Relaxed surfaces of Tm6ZnSb2 (P-62m)

Miller indices refer to the conventional cell with roughly a = 8.2 Å, c = 4.1 Å. A slab's termination, or an adsorbate's site, needn't be the most stable one. Unless it was free, the lattice is the bulk crystal's, which may come from another functional.

A (0001) slab (6 Sb, 18 Tm and 3 Zn atoms, net moment 9.1 μB), relaxed in r2SCAN with the first 9 atoms held:
27
Lattice="8.07 0 0 -4.035 6.9888 0 0 0 25.7551" pbc="T T F"
Zn 0 0 11.832
Tm 3.279 0 11.832
Tm -1.64 2.84 11.832
Tm 2.395 4.149 11.832
Tm 6.12 0 13.923
Tm 0.975 1.689 13.923
Sb 4.035 2.33 13.923
Sb 0 4.659 13.923
Tm -3.06 5.3 13.923
Zn 0 0 7.691
Tm 3.103 0 7.919
Tm -1.552 2.687 7.919
Tm 2.483 4.302 7.919
Sb 4.035 2.33 9.728
Sb 0 4.659 9.728
Tm 6.125 0 9.834
Tm 0.973 1.684 9.834
Tm -3.062 5.304 9.834
Tm 3.236 0 15.973
Tm -1.618 2.802 15.973
Tm 2.417 4.187 15.973
Zn 0 0 16.141
Tm 5.968 0 18.128
Tm 1.051 1.82 18.128
Sb 4.035 2.33 18.05
Sb 0 4.659 18.05
Tm -2.984 5.168 18.128

A (11-21) slab (8 Sb, 24 Tm and 4 Zn atoms, net moment 16.7 μB), relaxed in r2SCAN with the first 18 atoms held:
36
Lattice="9.0892 0 0 -1.6583 8.9367 0 0 0 25.5115" pbc="T T F"
Sb 6.469 0.492 10.554
Sb -0.696 6.45 10.554
Tm 6.76 3.688 10.826
Tm 2.393 7.319 10.826
Tm 3.752 1.871 11.256
Tm 1.155 4.03 11.256
Tm 0.469 0.563 11.462
Zn 3.848 4.628 12.006
Tm 5.676 6.827 12.054
Sb 8.393 2.806 13.458
Sb 1.228 8.764 13.458
Tm 5.975 0.697 13.73
Tm -0.405 6.002 13.73
Tm 5.676 4.185 14.159
Tm 3.079 6.345 14.159
Tm 2.393 2.878 14.365
Zn 5.773 6.942 14.909
Tm 0.17 0.204 14.958
Sb 6.479 3.998 7.657
Sb 2.749 7.1 7.657
Tm 4.887 1.269 8.105
Tm 0.356 5.037 8.105
Tm 8.355 1.694 8.371
Tm 0.141 8.524 8.371
Tm 5.975 7.185 8.539
Zn 1.968 2.367 8.963
Tm 3.808 4.58 9.106
Sb 4.811 2.137 16.436
Sb 1.224 5.12 16.436
Tm 7.926 2.922 16.487
Tm 1.427 8.326 16.487
Tm 4.29 5.16 17.103
Tm 7.563 6.416 17.055
Tm 4.928 8.607 17.055
Zn 0.321 0.386 17.705
Tm 2.091 2.515 17.85

A (11-20) slab (6 Sb, 18 Tm and 3 Zn atoms, net moment 11 μB), relaxed in r2SCAN with the first 9 atoms held:
27
Lattice="4.1821 0 0 0 13.9776 0 0 0 26.2956" pbc="T T F"
Tm 2.091 6.989 11.685
Tm 0 4.149 11.996
Tm 0 9.829 11.996
Tm 0 0 12.88
Sb 2.091 2.33 13.635
Zn 0 6.989 13.635
Sb 2.091 11.648 13.635
Tm 2.091 5.3 14.611
Tm 2.091 8.678 14.611
Tm 2.091 0 7.572
Tm 0 2.818 8.222
Tm 0 11.159 8.222
Tm 0 6.989 9.125
Sb 2.091 4.743 9.546
Sb 2.091 9.234 9.546
Zn 0 0 9.609
Tm 2.091 1.7 10.557
Tm 2.091 12.278 10.557
Tm 2.091 0 15.745
Tm 0 2.851 16.034
Tm 0 11.127 16.034
Tm 0 6.989 16.989
Sb 2.091 4.656 17.597
Sb 2.091 9.322 17.597
Zn 0 0 17.731
Tm 2.091 1.78 18.618
Tm 2.091 12.198 18.618

A (10-10) slab (4 Sb, 12 Tm and 2 Zn atoms, net moment 8 μB), relaxed in r2SCAN:
18
Lattice="4.1821 0 0 0 8.07 0 0 0 27.9684" pbc="T T F"
Tm 0 5.898 7.844
Sb 2.091 0.026 8.302
Tm 2.091 3.066 8.63
Zn 0 3.958 10.434
Tm 0 0.733 10.506
Tm 2.091 5.936 10.515
Tm 2.091 3.021 12.148
Sb 2.091 8.035 12.836
Tm 0 5.645 13.343
Tm 0 1.61 14.626
Sb 2.091 4 15.132
Tm 2.091 7.056 15.821
Tm 2.091 1.901 17.454
Tm 0 4.768 17.463
Zn 0 7.993 17.535
Tm 2.091 7.101 19.338
Sb 2.091 4.061 19.666
Tm 0 1.863 20.124

A (21-31) slab (10 Sb, 30 Tm and 5 Zn atoms, net moment 20.6 μB), relaxed in r2SCAN with the first 17 atoms held:
45
Lattice="9.0892 0 0 0.2659 11.6195 0 0 0 25.6299" pbc="T T F"
Tm 1.828 0.109 10.754
Zn 1.924 2.966 10.791
Sb 8.393 7.334 11.163
Tm 2.393 8.243 11.209
Tm 7.899 10.514 11.28
Tm 6.76 4.727 12.117
Tm 1.155 5.166 12.447
Tm 5.676 8.073 12.521
Sb 6.469 1.565 12.652
Tm 3.752 3.075 12.987
Zn 3.848 5.933 13.024
Sb 1.228 10.3 13.396
Tm 4.317 11.21 13.442
Tm 0.469 1.861 13.513
Tm 8.684 7.694 14.35
Tm 3.079 8.133 14.681
Tm 7.601 11.04 14.755
Tm 3.213 10.218 7.984
Tm 2.021 2.141 8.09
Tm 6.754 11.02 8.106
Sb 2.73 7.169 8.184
Zn 0.53 11.472 8.433
Tm 9.185 8.729 8.485
Sb 6.438 4.313 8.968
Tm 0.312 5.293 9.125
Tm 5.959 7.583 9.057
Tm 4.855 1.733 10.012
Tm 8.296 2.111 10.031
Tm 3.753 5.097 10.16
Sb 4.845 10.205 10.52
Sb 8.462 4.49 14.852
Tm 5.721 6.04 15.154
Zn 5.763 8.908 15.294
Sb 2.916 1.68 15.659
Tm 6.067 2.586 15.755
Tm 2.48 4.877 15.913
Tm 1.472 10.691 16.427
Tm 4.949 11.062 16.966
Tm 0.274 2.42 17.134
Sb 1.264 7.601 17.185
Zn 7.549 0.297 17.322
Tm 7.588 8.957 17.489
Tm 7.984 5.546 17.68
Sb 5.023 4.705 17.803
Tm 4.319 7.644 17.795

A (20-21) slab (8 Sb, 24 Tm and 4 Zn atoms, net moment 16.1 μB), relaxed in r2SCAN with the first 15 atoms held:
36
Lattice="8.07 0 0 4.035 10.8996 0 0 0 25.1877" pbc="T T F"
Tm 9.045 3.731 10.789
Tm 3.279 6.418 10.834
Zn 8.07 6.418 10.834
Tm 9.045 9.106 10.878
Tm 2.395 0.549 11.336
Sb 4.035 3.32 11.281
Tm 6.12 8.023 12.175
Tm 6.43 4.598 13.013
Sb 8.07 1.826 13.068
Tm 9.045 6.94 13.471
Zn 8.07 9.628 13.515
Tm 11.349 9.628 13.515
Tm 5.01 1.416 13.56
Tm 2.395 3.758 14.018
Sb 4.035 6.529 13.962
Sb 4.024 6.173 7.73
Tm 10.597 8.953 7.849
Tm 1.006 0.382 7.962
Tm 9.097 5.909 8.168
Zn 8.277 3.033 8.276
Tm 3.281 3.091 8.355
Sb 8.05 10.898 8.517
Tm 6.338 8.173 8.684
Tm 6.15 4.795 9.449
Tm 6.444 1.386 10.16
Sb 4.065 9.546 10.431
Tm 2.104 0.412 15.015
Tm 6.351 7.872 15.653
Sb 8.033 5.116 15.844
Tm 7.29 1.931 15.998
Zn 4.304 2.02 16.187
Tm 9.088 10.096 16.173
Tm 4.987 4.693 16.282
Tm 10.571 6.936 16.547
Sb 4.005 9.767 16.628
Tm 2.115 3.387 17.297

A (31-40) slab (12 Sb, 36 Tm and 6 Zn atoms, net moment 20 μB), relaxed in r2SCAN with the first 22 atoms held:
54
Lattice="4.1821 0 0 0 29.0967 0 0 0 28.76" pbc="T T F"
Zn 0 2.238 11.951
Tm 2.091 9.531 12.016
Tm 2.091 4.132 12.42
Sb 2.091 14.548 12.597
Tm 0 6.889 13.102
Tm 0 24.411 13.163
Sb 2.091 26.858 13.243
Tm 2.091 0.886 13.357
Tm 0 20.179 13.465
Zn 0 10.072 13.89
Tm 2.091 17.365 13.954
Tm 2.091 11.965 14.358
Sb 2.091 22.382 14.536
Tm 0 14.723 15.04
Tm 0 3.148 15.102
Sb 2.091 5.596 15.182
Tm 2.091 8.72 15.295
Tm 0 28.013 15.403
Zn 0 17.906 15.828
Tm 2.091 25.198 15.892
Tm 2.091 19.799 16.296
Sb 2.091 1.119 16.474
Tm 0 25.931 7.922
Tm 2.091 22.966 8.068
Sb 2.091 27.98 8.864
Tm 0 20.406 9.485
Tm 0 4.706 9.821
Tm 2.091 1.76 9.955
Zn 0 23.49 10.017
Tm 2.091 25.354 10.5
Sb 2.091 6.743 10.784
Tm 0 28.163 11.181
Sb 2.091 18.882 11.255
Tm 2.091 22.103 11.412
Tm 0 16.594 11.519
Tm 0 12.39 11.743
Tm 0 22.616 16.949
Sb 2.091 13.411 17.026
Tm 0 11.017 17.108
Tm 0 6.812 17.34
Tm 2.091 16.516 17.362
Zn 0 25.671 17.841
Tm 2.091 4.002 17.851
Tm 2.091 27.622 18.232
Sb 2.091 8.984 18.338
Tm 0 19.143 18.85
Tm 0 1.385 18.87
Sb 2.091 21.394 18.953
Tm 2.091 24.402 19.375
Zn 0 4.616 19.728
Tm 2.091 6.55 20.117
Tm 0 27.153 20.758
Sb 2.091 0.249 20.875
Tm 2.091 3.236 21.107

A (21-31) slab (10 Sb, 30 Tm and 5 Zn atoms, net moment 20.3 μB), relaxed in r2SCAN with the first 18 atoms held:
45
Lattice="9.0892 0 0 0.2659 11.6195 0 0 0 26.5835" pbc="T T F"
Tm 0.17 2.387 11.242
Tm 5.003 11.099 11.168
Sb 1.228 7.498 11.372
Zn 7.431 0.246 11.744
Tm 7.601 9.008 11.707
Sb 4.811 4.614 12.117
Tm 7.899 5.523 12.163
Tm 4.317 7.794 12.234
Tm 3.177 2.007 13.07
Tm 6.661 2.446 13.401
Tm 2.094 5.353 13.475
Sb 3.152 10.464 13.606
Tm 0.17 0.355 13.941
Zn 0.266 3.212 13.978
Sb 6.735 7.58 14.35
Tm 0.734 8.489 14.396
Tm 6.241 10.76 14.467
Tm 5.102 4.973 15.304
Sb 1.2 9.946 7.688
Tm 4.006 11.19 8.116
Tm 8.705 7.584 8.817
Tm 3.165 8.098 9.006
Tm 7.694 11.088 8.984
Sb 8.282 4.464 9.167
Zn 5.911 8.857 9.376
Tm 5.673 6.011 9.489
Sb 2.821 1.68 9.98
Tm 5.828 2.538 9.984
Tm 2.368 4.839 10.018
Tm 1.565 10.6 10.841
Tm 8.567 5.402 15.589
Tm 3.973 8.272 15.695
Sb 4.833 1.789 15.849
Zn 2.114 6.208 16.218
Tm 2.134 3.327 16.276
Tm 2.731 11.362 16.519
Tm 7.901 2.231 16.701
Sb 8.686 10.631 16.674
Tm 6.947 7.981 17.397
Tm 1.366 8.393 17.928
Sb 6.665 4.92 18.045
Tm 5.976 11.358 17.978
Zn 4.227 9.208 18.268
Tm 3.918 6.161 18.394
Tm 0.5 5.159 18.677
